Relaxed point defects in Tm3B5O12 (Pmna)

Each is one defect in a periodic cell, named by the atoms that it adds and removes. Nearby atoms may have rearranged, and its site needn't be the most stable one. Unless it was free, the lattice is the bulk crystal's, which may come from another functional.

One interstitial H atom (B40HO96Tm24, net moment 1 μB), relaxed in r2SCAN with the lattice free:
161
Lattice="0 9.1319 0.0038 0 0.0051 12.4369 12.7436 13.7028 12.4425" pbc="T T T"
O 0 5.667 0.875
O 1.203 3.014 1.792
O 1.211 7.581 1.809
B 0 6.678 1.862
O 3.185 7.577 3.113
O 3.162 12.146 3.106
O 0.001 1.386 3.253
Tm 1.723 4.58 3.814
Tm 1.724 9.141 3.813
O 3.768 5.574 4.336
B 3.799 6.995 4.345
O 3.768 10.144 4.32
B 3.79 11.565 4.322
O 0 3.471 4.481
B 0.001 2.085 4.651
O 1.221 1.524 5.3
O 1.22 6.096 5.299
O 2.971 7.725 5.421
O 2.96 12.292 5.406
B 2.058 2.284 6.22
B 2.058 6.85 6.222
Tm 4.676 9.144 6.222
H 4.992 11.416 6.224
Tm 4.676 13.688 6.226
O 2.971 5.975 7.023
O 2.96 10.541 7.042
O 1.221 3.045 7.14
O 1.22 7.604 7.145
O 6.369 8.038 7.092
O 6.383 12.593 7.128
B 0.001 2.483 7.79
O 0 1.098 7.96
O 5.161 6.119 8.027
O 7.581 15.253 8.029
B 3.799 6.705 8.098
B 6.369 7.028 8.08
O 3.768 8.126 8.108
O 5.165 10.669 8.115
O 7.584 10.678 8.05
B 3.79 11.267 8.126
B 6.381 11.587 8.132
O 3.768 12.688 8.127
Tm 1.724 4.559 8.631
Tm 1.723 9.12 8.63
O 0.001 3.182 9.187
O 3.185 6.123 9.331
O 3.162 10.686 9.342
O 9.558 15.256 9.334
O 6.371 7.753 9.474
O 6.383 12.319 9.493
Tm 4.647 9.136 10.038
Tm 8.098 9.129 10.035
Tm 4.645 13.696 10.043
Tm 8.101 13.697 10.043
O 1.203 1.554 10.648
O 2.598 3.561 10.558
O 1.211 6.119 10.635
B 2.574 6.706 10.563
B 0 7.023 10.582
O 2.602 8.126 10.555
B 2.564 11.272 10.574
B 10.174 11.271 10.565
O 10.144 12.692 10.556
B 10.169 15.838 10.567
O 10.139 17.259 10.558
O 6.378 10.231 10.721
O 6.372 14.798 10.705
B 6.371 7.053 10.87
B 6.377 11.617 10.887
O 5.15 7.609 11.518
O 5.149 12.174 11.522
O 7.598 12.179 11.528
O 7.594 16.74 11.521
O 3.402 5.979 11.638
O 0 8.033 11.569
O 3.399 10.544 11.643
O 9.346 10.546 11.639
O 9.341 15.11 11.642
Tm 1.684 4.571 12.439
B 4.314 6.853 12.44
Tm 1.684 9.134 12.441
B 4.31 11.419 12.442
B 8.436 11.418 12.442
Tm 11.057 13.7 12.443
B 8.429 15.984 12.444
Tm 11.057 18.269 12.445
O 3.402 7.727 13.243
O 3.399 12.293 13.242
O 9.346 12.291 13.246
O 9.341 16.858 13.246
O 12.738 14.8 13.315
O 5.15 6.096 13.363
O 5.149 10.663 13.363
O 7.598 10.658 13.357
O 7.594 15.228 13.367
B 6.377 11.22 13.997
B 6.371 15.785 14.015
O 6.372 8.039 14.18
O 6.378 12.606 14.164
O 11.53 16.717 14.248
O 11.536 21.285 14.248
O 2.602 5.579 14.326
B 2.574 6.999 14.318
O 2.598 10.145 14.322
B 2.564 11.565 14.311
B 10.174 11.566 14.319
O 10.139 14.71 14.33
B 12.74 15.813 14.299
B 10.169 16.131 14.321
O 10.144 19.277 14.332
Tm 4.645 9.141 14.842
Tm 8.102 9.14 14.842
Tm 4.647 13.701 14.847
Tm 8.098 13.708 14.85
O 6.383 10.518 15.391
O 6.371 15.084 15.411
O 9.567 12.149 15.551
O 9.558 16.713 15.555
O 12.74 19.656 15.699
Tm 11.019 13.716 16.254
Tm 11.018 18.278 16.257
O 8.974 10.147 16.77
B 6.381 11.25 16.753
B 8.948 11.568 16.778
O 5.165 12.168 16.77
O 7.584 12.159 16.834
O 8.974 14.711 16.778
B 6.369 15.809 16.804
B 8.944 16.131 16.786
O 5.161 7.586 16.853
O 7.581 16.716 16.859
O 12.741 21.741 16.926
B 12.741 20.356 17.095
O 11.52 15.232 17.739
O 11.518 19.798 17.742
O 6.383 10.244 17.756
O 6.369 14.799 17.793
O 9.766 12.294 17.859
O 9.771 16.861 17.862
Tm 8.059 9.136 18.657
Tm 8.059 13.706 18.664
B 10.684 15.987 18.663
B 10.681 20.553 18.664
O 9.766 10.548 19.462
O 9.771 15.113 19.464
O 11.52 16.742 19.586
O 11.518 21.308 19.587
B 12.741 20.75 20.234
O 12.741 19.365 20.403
B 8.948 11.274 20.543
B 8.944 15.843 20.539
O 8.974 17.263 20.548
O 8.974 12.695 20.551
Tm 11.018 13.696 21.068
Tm 11.019 18.258 21.071
O 12.74 21.45 21.63
O 9.567 10.693 21.77
B 12.74 16.161 23.027
O 11.53 15.257 23.077
O 11.536 19.821 23.081
O 12.738 17.174 24.01
